Relaxed structures from a DFT study of As substituting for Si at the coincidence interface of B20 CoSi(001) with Ti-terminated TiN(111)

They can include metastable forms and reference structures, such as a clean host or a free molecule. Learned potentials proposed many of the starting structures, and made any amorphous part.

A periodic cell (AsCo64Si63), relaxed in r2SCAN:
128
Lattice="0 8.7648 8.7648 8.7648 0 8.7648 8.7648 8.7648 0" pbc="T T T"
Co 0.637 0.639 0.639
Co 5.015 5.024 0.643
Co 3.744 2.821 1.54
Co 8.125 7.214 1.554
Co 1.538 3.745 2.821
Co 5.942 3.741 2.83
Co 5.939 8.135 2.831
Co 10.317 8.128 2.833
Si 5.098 5.929 2.864
Si 9.44 10.264 2.876
Co 2.82 1.54 3.745
As 3.691 3.692 3.692
Co 2.828 5.943 3.742
Co 7.217 5.938 3.746
Si 8.08 8.081 3.698
Co 7.211 10.319 3.746
Co 5.023 0.643 5.017
Co 0.642 5.017 5.025
Co 5.024 5.025 5.026
Co 9.403 5.021 5.022
Co 5.02 9.404 5.021
Co 9.396 9.401 5.027
Si 5.927 2.863 5.1
Si 5.889 7.261 5.072
Si 10.27 7.258 5.069
Si 10.226 11.617 5.093
Co 3.74 2.829 5.943
Co 8.134 2.83 5.941
Si 2.862 5.1 5.929
Si 7.26 5.071 5.891
Co 3.744 7.219 5.938
Co 8.124 7.215 5.935
Co 12.509 7.216 5.932
Si 7.252 9.449 5.891
Si 11.641 9.449 5.891
Co 8.108 11.594 5.945
Co 5.936 3.745 7.219
Co 10.318 3.745 7.213
Co 1.552 8.127 7.215
Co 5.934 8.126 7.215
Co 10.314 8.129 7.211
Co 14.699 8.129 7.211
Co 5.93 12.511 7.217
Co 10.314 12.507 7.218
Si 5.07 5.891 7.261
Si 9.447 5.89 7.254
Si 5.067 10.271 7.259
Si 9.443 10.269 7.266
Si 13.832 10.272 7.261
Si 9.445 14.655 7.267
Co 7.213 1.554 8.127
Si 8.08 3.698 8.081
Co 2.829 5.94 8.136
Co 7.213 5.935 8.126
Co 11.593 5.944 8.11
Si 3.696 8.081 8.082
Si 8.078 8.079 8.08
Si 12.461 8.085 8.076
Co 2.831 10.318 8.128
Co 7.209 10.315 8.13
Co 11.593 10.32 8.125
Si 8.074 12.463 8.086
Si 12.461 12.463 8.084
Co 7.209 14.701 8.13
Si 10.263 2.876 9.442
Co 5.02 5.022 9.405
Co 9.399 5.027 9.398
Si 5.889 7.254 9.449
Si 10.268 7.266 9.445
Si 14.653 7.266 9.446
Co 5.025 9.397 9.401
Co 9.404 9.405 9.405
Co 13.785 9.406 9.403
Si 5.889 11.642 9.449
Co 9.401 13.786 9.406
Si 10.269 11.642 9.453
Si 14.652 11.642 9.452
Si 10.268 16.024 9.454
Si 11.616 5.093 10.228
Co 8.126 2.832 10.318
Si 7.257 5.068 10.271
Co 3.744 7.212 10.319
Co 8.127 7.21 10.316
Co 12.505 7.217 10.315
Si 2.875 9.442 10.265
Si 7.264 9.444 10.27
Si 11.64 9.453 10.271
Si 16.023 9.453 10.27
Co 8.123 11.594 10.32
Co 12.507 11.596 10.318
Si 7.259 13.833 10.272
Si 11.64 13.832 10.275
Si 9.447 5.891 11.643
Co 5.943 8.11 11.595
Co 10.318 8.125 11.595
Si 5.091 10.228 11.618
Si 9.451 10.27 11.642
Si 13.831 10.274 11.642
Co 10.316 12.508 11.596
Co 14.698 12.509 11.595
Si 13.832 14.65 11.643
Si 9.45 14.653 11.642
Co 7.215 5.932 12.511
Si 8.084 8.076 12.463
Si 12.462 8.083 12.463
Co 7.216 10.315 12.507
Co 11.594 10.317 12.509
Si 8.082 12.462 12.464
Si 12.461 12.462 12.463
Si 16.836 12.463 12.466
Co 11.593 14.699 12.509
Si 12.464 16.837 12.464
Si 10.271 7.261 13.834
Co 9.405 9.403 13.786
Si 10.273 11.642 13.832
Si 14.648 11.642 13.834
Co 13.785 13.786 13.787
Si 14.655 16.022 13.834
Co 8.128 7.21 14.701
Si 7.265 9.446 14.655
Si 11.64 9.451 14.654
Co 12.507 11.595 14.7
Si 11.641 13.833 14.65
Si 16.021 13.833 14.656
Si 9.452 10.269 16.025
Si 13.832 14.656 16.023
Si 12.462 12.466 16.838
Si 16.843 16.845 16.845

A periodic cell (AsCo72N45Si71Ti60), relaxed in r2SCAN with the first 54 atoms held:
249
Lattice="8.7644 0 0 -4.3822 13.1466 0 -0.7296 0.1152 23.0593" pbc="T T T"
N 1.45 0.997 18.618
N 7.294 0.954 18.637
N 2.917 3.534 18.581
N 0.014 3.611 18.566
N 5.823 3.569 18.634
N -1.472 6.168 18.585
N 1.44 6.208 18.599
N 4.365 6.162 18.616
N 4.38 0.949 18.683
N -2.945 8.817 18.679
N -0.006 8.824 18.674
N 2.901 8.774 18.662
N -1.475 11.44 18.699
N -4.361 11.509 18.673
N 1.457 11.472 18.734
Ti 2.895 5.268 19.647
Ti -1.435 2.768 19.661
Ti -1.472 7.897 19.737
Ti 2.973 10.552 19.706
Ti 0.004 0.122 19.779
Ti 2.877 0.099 19.753
Ti 4.371 2.693 19.843
Ti 1.453 2.789 19.82
Ti 5.835 5.296 19.815
Ti -0.015 5.352 19.8
Ti 4.337 7.865 19.83
Ti -2.953 10.542 19.849
Ti 1.444 7.903 19.906
Ti -0.01 10.596 19.942
Ti 1.472 13.241 19.915
Co -0.924 4.048 21.729
Co 3.558 4.154 21.725
Si 2.731 1.835 21.796
Si -1.687 6.347 21.818
Si 2.69 6.474 21.803
Si 6.923 1.785 21.872
Co -0.784 8.612 21.863
Co 3.519 8.699 21.856
Co -0.718 12.825 21.891
Co 3.406 12.785 21.879
Si -1.666 10.73 22
Si 2.469 10.727 22.034
Si 1.313 4.169 22.196
Si -3.056 12.839 22.184
Si 5.69 4.057 22.405
Si -3.041 8.518 22.393
Co 0.435 1.923 22.494
Co 0.453 6.366 22.608
Co 4.849 6.366 22.59
Si 1.326 8.508 22.609
Co 4.795 1.92 22.721
Co -3.926 10.729 22.677
Si 1.307 12.811 22.71
Co 0.402 10.696 22.89
Co -1.029 5.255 0.844
Co 3.335 5.262 0.803
Co 3.312 0.839 0.853
Co 7.764 0.879 0.942
Si -0.127 3.105 0.876
Si 4.192 3.127 0.887
Si -0.155 7.5 0.947
Si 4.251 7.519 0.931
Co -1.059 9.616 0.974
Co 3.354 9.652 1.014
Si 4.257 11.871 1.021
Si -0.192 11.888 1.052
Si 1.213 0.918 1.693
Si 1.217 5.29 1.669
Si 5.59 5.299 1.665
Si 5.577 0.928 1.778
Co 2.083 3.049 1.759
Co 6.484 3.06 1.778
Co -2.298 7.443 1.804
Co 2.096 7.439 1.809
Si -3.174 9.689 1.77
Si 1.208 9.673 1.863
Co -2.305 11.828 1.872
Co 2.095 11.834 1.904
Co -0.105 3.984 3.032
Co 4.269 3.988 3.026
Si 3.385 1.749 3.115
Si 7.788 1.755 3.135
Si -0.98 6.116 3.092
Si 3.408 6.12 3.088
Co -0.12 8.35 3.111
Co 4.276 8.363 3.103
Co -0.119 12.764 3.14
Co 4.283 12.767 3.132
Si -0.991 10.509 3.193
Si 3.413 10.52 3.206
Si 2.028 3.936 3.894
Si 6.413 3.939 3.901
Co 1.164 1.791 3.992
Co 5.535 1.794 3.995
Co 1.157 6.178 3.961
Co 5.537 6.176 3.959
Si -2.346 8.318 3.957
Si 2.039 8.317 3.966
Co -3.219 10.562 4.049
Si -2.36 12.704 3.99
Si 2.028 12.707 4.007
Co 1.153 10.564 4.058
Co -1.035 5.264 5.228
Co 3.347 5.26 5.223
Co 3.344 0.878 5.288
Co 7.74 0.882 5.29
Si -0.165 3.116 5.283
Si 4.215 3.116 5.278
Si -0.158 7.501 5.329
Si 4.234 7.507 5.317
Co -1.035 9.645 5.323
Co 3.351 9.646 5.321
Si -0.164 11.882 5.385
Si 4.228 11.886 5.384
Co 2.078 3.056 6.141
Co 6.473 3.055 6.145
Si 1.206 5.316 6.084
Si 5.603 5.301 6.079
Si 1.201 0.926 6.168
Si 5.599 0.922 6.154
Co -2.298 7.458 6.181
Co 2.074 7.471 6.176
Si -3.163 9.701 6.191
Si 1.212 9.706 6.194
Co -2.301 11.829 6.257
Co 2.091 11.836 6.25
Co -0.11 4.002 7.368
Co 4.282 3.989 7.383
Si 3.4 6.146 7.425
Si 3.389 1.745 7.51
Si -0.981 6.128 7.516
Co -0.102 8.375 7.482
Co 4.292 8.384 7.474
Co -0.081 12.76 7.508
Co 4.281 12.769 7.518
Si 7.799 1.76 7.585
Si -0.976 10.52 7.621
Si 3.416 10.534 7.615
Si 1.989 3.932 8.232
Si 6.449 3.952 8.26
Co 1.132 6.207 8.319
Co 5.548 6.167 8.272
Si 2.041 8.328 8.337
Co 1.14 1.811 8.421
Co 5.583 1.797 8.351
Si -2.317 8.3 8.354
Co 1.171 10.569 8.442
Si -2.37 12.684 8.392
Si 2.074 12.72 8.41
Co -3.229 10.555 8.484
Co 3.32 5.24 9.461
Co 3.347 0.856 9.627
Si 4.217 3.12 9.638
Co -1.002 5.204 9.686
Si 4.26 7.435 9.73
Co 3.389 9.577 9.733
Co -0.984 9.564 9.757
Co 7.766 0.841 9.86
Si -0.138 11.869 9.945
Si -0.111 7.422 9.966
Si 4.248 11.75 10.166
Si 5.377 5.22 10.321
Si 1.281 5.27 10.373
Si 1.305 0.881 10.547
Si 5.47 0.996 10.481
As -0.156 3.123 10.474
Co 2.2 3.097 10.451
Co 6.282 3.161 10.475
Co -2.323 7.234 10.492
Co 2.163 7.359 10.481
Si -3.142 9.453 10.548
Si 1.249 9.592 10.532
Co -2.267 11.758 10.626
Co 2.01 11.89 10.625
Ti 4.387 2.678 12.438
Ti 2.901 5.325 12.423
Ti 4.367 8.019 12.446
Ti 2.91 0.079 12.526
Ti -0.035 5.384 12.529
Ti -1.505 8.054 12.529
Ti -0.01 10.629 12.536
Ti -4.395 13.134 12.533
Ti 7.287 2.648 12.639
Ti 1.415 2.666 12.619
Ti 1.444 8.03 12.617
Ti 2.908 10.576 12.562
Ti 5.895 5.366 12.654
Ti -2.946 10.656 12.707
Ti 1.487 13.16 12.7
N 4.377 4.449 13.628
N 2.922 1.822 13.68
N 5.814 1.812 13.745
N -1.446 4.417 13.701
N 1.444 4.479 13.667
N -0.028 7.11 13.685
N 2.913 7.098 13.675
N 5.823 7.147 13.696
N -1.478 9.76 13.738
N -0.017 12.353 13.728
N -0.018 1.781 13.753
N 4.359 9.713 13.754
N 1.451 9.758 13.774
N 2.928 12.309 13.794
N -2.925 12.388 13.776
Ti 1.453 0.947 14.941
Ti 4.361 0.959 14.945
Ti -0.02 3.601 14.939
Ti 2.929 3.593 14.858
Ti 5.822 3.563 14.899
Ti -1.475 6.212 14.909
Ti 1.459 6.207 14.87
Ti 4.354 6.208 14.869
Ti -2.938 8.837 14.94
Ti -0.025 8.846 14.935
Ti 2.915 8.832 14.938
Ti 7.306 0.936 14.971
Ti 1.436 11.449 14.966
Ti -1.445 11.478 14.962
Ti 4.359 11.478 14.993
N 2.915 5.336 16.126
N 5.824 5.339 16.146
N -0.009 5.35 16.15
N 1.466 2.712 16.158
N 4.368 2.703 16.154
N 7.286 2.704 16.165
N -1.477 7.963 16.182
N 1.443 7.967 16.183
N 4.368 7.957 16.173
N -2.926 10.585 16.221
N -0.013 10.584 16.226
N 2.908 10.574 16.214
N -4.388 13.217 16.207
N -1.458 13.212 16.204
N 1.44 13.209 16.218
Ti 0.008 1.826 17.408
Ti 2.915 1.831 17.42
Ti 5.823 1.815 17.425
Ti 1.443 4.446 17.357
Ti 4.391 4.443 17.399
Ti -1.483 4.47 17.405
Ti -0.003 7.083 17.416
Ti 2.905 7.09 17.416
Ti 5.816 7.078 17.424
Ti -2.933 12.325 17.431
Ti -1.467 9.723 17.483
Ti 1.436 9.718 17.484
Ti 4.374 9.707 17.468
Ti 0.005 12.329 17.508
Ti 2.905 12.354 17.473

A periodic cell (AsCo72N45Si71Ti60), relaxed in r2SCAN with the first 54 atoms held:
249
Lattice="8.7644 0 0 -4.3822 13.1466 0 -0.7296 0.1152 23.0593" pbc="T T T"
N 1.45 0.997 18.618
N 7.294 0.954 18.637
N 2.917 3.534 18.581
N 0.014 3.611 18.566
N 5.823 3.569 18.634
N -1.472 6.168 18.585
N 1.44 6.208 18.599
N 4.365 6.162 18.616
N 4.38 0.949 18.683
N -2.945 8.817 18.679
N -0.006 8.824 18.674
N 2.901 8.774 18.662
N -1.475 11.44 18.699
N -4.361 11.509 18.673
N 1.457 11.472 18.734
Ti 2.895 5.268 19.647
Ti -1.435 2.768 19.661
Ti -1.472 7.897 19.737
Ti 2.973 10.552 19.706
Ti 0.004 0.122 19.779
Ti 2.877 0.099 19.753
Ti 4.371 2.693 19.843
Ti 1.453 2.789 19.82
Ti 5.835 5.296 19.815
Ti -0.015 5.352 19.8
Ti 4.337 7.865 19.83
Ti -2.953 10.542 19.849
Ti 1.444 7.903 19.906
Ti -0.01 10.596 19.942
Ti 1.472 13.241 19.915
Co -0.924 4.048 21.729
Co 3.558 4.154 21.725
Si 2.731 1.835 21.796
Si -1.687 6.347 21.818
Si 2.69 6.474 21.803
Si 6.923 1.785 21.872
Co -0.784 8.612 21.863
Co 3.519 8.699 21.856
Co -0.718 12.825 21.891
Co 3.406 12.785 21.879
Si -1.666 10.73 22
Si 2.469 10.727 22.034
Si 1.313 4.169 22.196
Si -3.056 12.839 22.184
Si 5.69 4.057 22.405
Si -3.041 8.518 22.393
Co 0.435 1.923 22.494
Co 0.453 6.366 22.608
Co 4.849 6.366 22.59
Si 1.326 8.508 22.609
Co 4.795 1.92 22.721
Co -3.926 10.729 22.677
Si 1.307 12.811 22.71
Co 0.402 10.696 22.89
Co -1.031 5.252 0.844
Co 3.333 5.259 0.803
Co 3.31 0.836 0.854
Co 7.762 0.876 0.943
Si -0.13 3.102 0.877
Si 4.189 3.124 0.887
Si -0.158 7.496 0.947
Si 4.249 7.516 0.932
Co -1.061 9.613 0.974
Co 3.351 9.649 1.015
Si 4.254 11.868 1.022
Si -0.195 11.885 1.053
Si 1.209 0.913 1.695
Si 1.213 5.284 1.669
Si 5.587 5.293 1.666
Si 5.573 0.923 1.778
Co 2.079 3.043 1.76
Co 6.481 3.054 1.78
Co -2.3 7.437 1.806
Co 2.094 7.433 1.81
Si -3.177 9.684 1.771
Si 1.204 9.668 1.863
Co -2.308 11.823 1.874
Co 2.091 11.828 1.906
Co -0.111 3.977 3.036
Co 4.265 3.98 3.028
Si 3.379 1.741 3.117
Si 7.782 1.748 3.139
Si -0.985 6.107 3.096
Si 3.403 6.112 3.09
Co -0.125 8.343 3.113
Co 4.272 8.357 3.105
Co -0.124 12.757 3.142
Co 4.277 12.76 3.135
Si -0.996 10.502 3.196
Si 3.408 10.513 3.209
Si 2.021 3.925 3.896
Si 6.409 3.929 3.904
Co 1.157 1.783 3.997
Co 5.53 1.784 3.997
Co 1.15 6.165 3.963
Co 5.535 6.164 3.961
Si -2.351 8.31 3.959
Si 2.034 8.307 3.964
Si -2.367 12.695 3.993
Si 2.022 12.697 4.009
Co -3.224 10.553 4.054
Co 1.148 10.555 4.061
Co -1.035 5.246 5.238
Co 3.341 5.245 5.224
Co 3.335 0.867 5.291
Co 7.732 0.87 5.295
Si -0.171 3.104 5.296
Si 4.207 3.103 5.279
Si -0.165 7.488 5.329
Si 4.231 7.495 5.314
Co -1.041 9.635 5.328
Co 3.345 9.636 5.325
Si -0.173 11.87 5.388
Si 4.22 11.875 5.389
Co 2.066 3.044 6.148
Si 1.195 5.294 6.089
Si 5.597 5.288 6.081
Si 1.189 0.913 6.17
Si 5.588 0.907 6.154
Co 6.466 3.04 6.151
Co -2.303 7.444 6.184
Co 2.07 7.449 6.162
Si -3.168 9.691 6.195
Si 1.204 9.69 6.194
Co -2.309 11.82 6.266
Co 2.079 11.822 6.257
Co -0.119 3.977 7.413
Co 4.28 3.972 7.383
Si 3.399 6.128 7.421
Si 3.379 1.736 7.508
Si -0.99 6.112 7.514
Co -0.107 8.357 7.484
Co 4.29 8.364 7.472
Co -0.099 12.749 7.514
Co 4.268 12.759 7.528
Si 7.781 1.744 7.593
Si -0.986 10.506 7.628
Si 3.409 10.517 7.616
Si 1.994 3.917 8.237
Co 5.567 1.783 8.347
Si 6.439 3.93 8.266
Co 1.131 6.182 8.31
Co 5.539 6.154 8.28
Si 2.055 8.284 8.302
Co 1.113 1.822 8.437
Si -2.327 8.284 8.359
Si -2.392 12.682 8.405
Si 2.061 12.709 8.411
Co -3.243 10.544 8.492
Co 1.164 10.55 8.453
Co 3.318 5.226 9.462
Co 3.322 0.874 9.626
Si 4.222 3.114 9.641
Co -1.019 5.175 9.668
Co 3.378 9.543 9.733
Si 4.242 7.404 9.75
Co -1.002 9.539 9.757
Co 7.738 0.856 9.856
Si -0.153 7.348 9.919
Si -0.168 11.925 9.907
Si -0.142 3.078 10.174
Si 4.236 11.761 10.161
Si 5.384 5.19 10.324
Si 1.246 5.18 10.352
Si 5.453 1.004 10.487
Co 2.197 3.098 10.463
Co 6.32 3.136 10.478
Co -2.334 7.217 10.506
Co 2.119 7.293 10.483
Si 1.265 0.944 10.56
Si -3.152 9.447 10.556
As 1.243 9.589 10.601
Co -2.281 11.771 10.627
Co 1.988 11.917 10.629
Ti 4.388 2.689 12.441
Ti 2.906 5.33 12.415
Ti 2.909 0.087 12.516
Ti -0.034 5.388 12.505
Ti 4.368 8.027 12.457
Ti -1.507 8.057 12.539
Ti -0.019 10.637 12.547
Ti -4.392 13.143 12.535
Ti 1.414 2.682 12.602
Ti 7.308 2.659 12.583
Ti 1.455 8.02 12.639
Ti 2.927 10.592 12.585
Ti 5.895 5.375 12.654
Ti -2.943 10.662 12.711
Ti 1.489 13.168 12.702
N 4.38 4.457 13.628
N -0.015 1.786 13.74
N 2.922 1.833 13.672
N 5.833 1.828 13.726
N -1.444 4.419 13.683
N 1.447 4.486 13.659
N -0.025 7.111 13.687
N 2.919 7.1 13.683
N 5.824 7.153 13.702
N -1.478 9.763 13.746
N -0.016 12.363 13.729
N 4.364 9.72 13.765
N 1.452 9.764 13.775
N 2.93 12.316 13.796
N -2.923 12.395 13.775
Ti 1.457 0.957 14.934
Ti 4.364 0.967 14.944
Ti -0.02 3.602 14.923
Ti 2.933 3.598 14.854
Ti 5.828 3.565 14.888
Ti -1.469 6.213 14.904
Ti 1.458 6.204 14.87
Ti 4.356 6.21 14.873
Ti -2.936 8.844 14.946
Ti 2.918 8.838 14.949
Ti -0.023 8.853 14.945
Ti 7.311 0.945 14.959
Ti -1.444 11.486 14.963
Ti 1.437 11.457 14.971
Ti 4.362 11.485 14.999
N 4.372 2.707 16.149
N -0.008 5.348 16.146
N 2.916 5.337 16.126
N 5.827 5.34 16.144
N 1.466 2.715 16.153
N 7.29 2.707 16.158
N -1.475 7.963 16.183
N 1.444 7.969 16.185
N 4.37 7.958 16.176
N -2.924 10.591 16.224
N -0.012 10.587 16.227
N 2.909 10.579 16.217
N -4.386 13.224 16.205
N -1.457 13.218 16.201
N 1.442 13.215 16.214
Ti 0.008 1.827 17.405
Ti 2.916 1.832 17.417
Ti 5.825 1.818 17.421
Ti 1.443 4.445 17.355
Ti 4.391 4.443 17.398
Ti -1.481 4.47 17.402
Ti -0.003 7.083 17.416
Ti 2.905 7.09 17.418
Ti 5.817 7.078 17.424
Ti -2.932 12.329 17.432
Ti -1.467 9.725 17.485
Ti 1.436 9.719 17.486
Ti 4.374 9.708 17.47
Ti 0.006 12.331 17.506
Ti 2.905 12.357 17.474

A periodic cell (AsCo72N45Si71Ti60), relaxed in r2SCAN with the first 54 atoms held:
249
Lattice="8.7644 0 0 -4.3822 13.1466 0 -0.7296 0.1152 23.0593" pbc="T T T"
N 1.45 0.997 18.618
N 7.294 0.954 18.637
N 2.917 3.534 18.581
N 0.014 3.611 18.566
N 5.823 3.569 18.634
N -1.472 6.168 18.585
N 1.44 6.208 18.599
N 4.365 6.162 18.616
N 4.38 0.949 18.683
N -2.945 8.817 18.679
N -0.006 8.824 18.674
N 2.901 8.774 18.662
N -1.475 11.44 18.699
N -4.361 11.509 18.673
N 1.457 11.472 18.734
Ti 2.895 5.268 19.647
Ti -1.435 2.768 19.661
Ti -1.472 7.897 19.737
Ti 2.973 10.552 19.706
Ti 0.004 0.122 19.779
Ti 2.877 0.099 19.753
Ti 4.371 2.693 19.843
Ti 1.453 2.789 19.82
Ti 5.835 5.296 19.815
Ti -0.015 5.352 19.8
Ti 4.337 7.865 19.83
Ti -2.953 10.542 19.849
Ti 1.444 7.903 19.906
Ti -0.01 10.596 19.942
Ti 1.472 13.241 19.915
Co -0.924 4.048 21.729
Co 3.558 4.154 21.725
Si 2.731 1.835 21.796
Si -1.687 6.347 21.818
Si 2.69 6.474 21.803
Si 6.923 1.785 21.872
Co -0.784 8.612 21.863
Co 3.519 8.699 21.856
Co -0.718 12.825 21.891
Co 3.406 12.785 21.879
Si -1.666 10.73 22
Si 2.469 10.727 22.034
Si 1.313 4.169 22.196
Si -3.056 12.839 22.184
Si 5.69 4.057 22.405
Si -3.041 8.518 22.393
Co 0.435 1.923 22.494
Co 0.453 6.366 22.608
Co 4.849 6.366 22.59
Si 1.326 8.508 22.609
Co 4.795 1.92 22.721
Co -3.926 10.729 22.677
Si 1.307 12.811 22.71
Co 0.402 10.696 22.89
Co -1.029 5.253 0.845
Co 3.335 5.26 0.804
Co 3.312 0.839 0.854
Co 7.764 0.878 0.943
Si -0.127 3.104 0.878
Si 4.191 3.126 0.889
Si -0.156 7.497 0.947
Si 4.25 7.517 0.931
Co -1.059 9.614 0.974
Co 3.354 9.651 1.014
Si 4.257 11.871 1.022
Si -0.192 11.887 1.052
Si 1.213 0.917 1.695
Si 1.215 5.287 1.671
Si 5.59 5.295 1.666
Si 5.577 0.927 1.779
Co 2.082 3.047 1.763
Co 6.484 3.057 1.781
Co -2.298 7.439 1.805
Co 2.096 7.435 1.81
Si -3.175 9.686 1.77
Si 1.208 9.67 1.862
Co -2.305 11.827 1.872
Co 2.095 11.832 1.904
Co -0.106 3.981 3.039
Co 4.269 3.984 3.03
Si 3.384 1.746 3.119
Si 7.788 1.753 3.14
Si -0.981 6.11 3.097
Si 3.406 6.115 3.09
Co -0.121 8.345 3.112
Co 4.275 8.359 3.103
Co -0.119 12.763 3.141
Co 4.283 12.765 3.134
Si -0.991 10.506 3.192
Si 3.413 10.517 3.205
Si 2.026 3.931 3.899
Si 6.414 3.933 3.907
Co 1.164 1.79 3.999
Co 5.536 1.791 4
Co 1.155 6.171 3.966
Co 5.538 6.168 3.961
Si -2.347 8.314 3.956
Si 2.038 8.311 3.964
Co -3.218 10.559 4.047
Si -2.359 12.703 3.992
Si 2.029 12.704 4.005
Co 1.152 10.559 4.055
Co -1.03 5.252 5.241
Co 3.343 5.253 5.226
Co 3.346 0.874 5.295
Co 7.74 0.879 5.296
Si -0.164 3.11 5.301
Si 4.213 3.11 5.282
Si -0.159 7.494 5.329
Si 4.233 7.502 5.315
Co -1.038 9.64 5.321
Co 3.352 9.641 5.318
Si -0.165 11.876 5.384
Si 4.231 11.882 5.381
Si 1.2 5.306 6.095
Si 5.603 5.298 6.08
Si 1.202 0.922 6.17
Si 5.597 0.912 6.158
Co 6.472 3.044 6.163
Co 2.076 3.051 6.156
Co -2.299 7.453 6.179
Co 2.071 7.465 6.173
Si -3.164 9.697 6.19
Si 1.212 9.695 6.187
Co 2.091 11.825 6.238
Co -2.3 11.826 6.261
Co -0.111 3.987 7.418
Co 4.283 3.989 7.382
Si 3.4 6.147 7.421
Si 3.394 1.739 7.52
Si -0.983 6.128 7.516
Co -0.105 8.371 7.478
Co 4.29 8.377 7.473
Co -0.081 12.747 7.515
Co -4.476 12.762 7.515
Si 7.797 1.749 7.597
Si -0.982 10.508 7.616
Si 3.417 10.521 7.609
Si 1.998 3.931 8.243
Si 6.45 3.953 8.265
Co 1.131 6.202 8.316
Co 5.546 6.168 8.272
Si 2.039 8.314 8.339
Co 1.133 1.827 8.444
Co 5.58 1.785 8.366
Si -2.322 8.295 8.353
Co 1.172 10.548 8.437
Si -2.374 12.684 8.406
Si 2.092 12.686 8.38
Co -3.234 10.553 8.487
Co 3.318 5.253 9.459
Co 3.345 0.855 9.636
Si 4.221 3.172 9.619
Co -1 5.206 9.672
Si 4.248 7.432 9.734
Co 3.379 9.566 9.737
Co 7.763 0.843 9.835
Co -0.998 9.549 9.757
Si -0.169 11.807 9.906
Si -0.118 7.408 9.964
Si -0.127 3.097 10.19
Si 4.244 11.751 10.169
Si 5.385 5.232 10.324
Si 1.256 5.207 10.356
Co 2.21 3.109 10.467
Co 6.332 3.192 10.469
Co -2.325 7.237 10.496
Co 2.139 7.325 10.489
Si 1.236 9.573 10.535
Si 1.283 0.943 10.565
As 5.486 1.023 10.567
Si -3.152 9.454 10.552
Co -2.278 11.772 10.634
Co 1.998 11.849 10.607
Ti 2.905 5.33 12.418
Ti 4.365 8.021 12.449
Ti 2.89 0.076 12.541
Ti 4.377 2.71 12.458
Ti -0.036 5.381 12.505
Ti -1.505 8.058 12.528
Ti -0.012 10.631 12.534
Ti -4.394 13.143 12.537
Ti 1.414 2.679 12.604
Ti 7.312 2.66 12.59
Ti 1.445 8.029 12.621
Ti 2.903 10.577 12.56
Ti 5.897 5.372 12.654
Ti -2.949 10.655 12.711
Ti 1.484 13.148 12.731
N 4.38 4.46 13.632
N -0.016 1.782 13.744
N 2.919 1.83 13.68
N 5.828 1.825 13.725
N -1.445 4.416 13.688
N 1.445 4.485 13.661
N -0.027 7.108 13.681
N 2.915 7.1 13.678
N 5.823 7.15 13.697
N -1.479 9.761 13.74
N -0.025 12.353 13.737
N 4.358 9.716 13.757
N 1.448 9.758 13.775
N 2.932 12.306 13.797
N -2.929 12.39 13.779
Ti 1.452 0.955 14.939
Ti -0.02 3.601 14.925
Ti 2.931 3.595 14.856
Ti 5.827 3.562 14.893
Ti -1.471 6.214 14.903
Ti 1.457 6.206 14.867
Ti 4.354 6.207 14.87
Ti -2.938 8.836 14.941
Ti -0.026 8.848 14.937
Ti 2.916 8.834 14.939
Ti 7.306 0.944 14.965
Ti 4.362 0.962 14.95
Ti 1.434 11.448 14.97
Ti -1.446 11.481 14.965
Ti 4.358 11.482 14.995
N -0.009 5.348 16.145
N 2.914 5.337 16.126
N 5.826 5.34 16.144
N 1.465 2.715 16.156
N 4.37 2.706 16.151
N 7.289 2.707 16.16
N -1.476 7.962 16.181
N 1.443 7.967 16.183
N 4.368 7.957 16.174
N -2.927 10.586 16.222
N -0.014 10.584 16.229
N 2.907 10.575 16.215
N -4.388 13.22 16.206
N -1.459 13.215 16.204
N 1.441 13.212 16.217
Ti 0.006 1.826 17.404
Ti 2.915 1.832 17.419
Ti 5.824 1.816 17.424
Ti 1.442 4.446 17.356
Ti 4.391 4.444 17.398
Ti -1.482 4.47 17.402
Ti -0.004 7.083 17.415
Ti 2.905 7.09 17.416
Ti 5.817 7.078 17.424
Ti -2.932 12.327 17.433
Ti -1.468 9.723 17.484
Ti 1.436 9.717 17.485
Ti 4.373 9.707 17.469
Ti 0.005 12.33 17.508
Ti 2.905 12.356 17.474
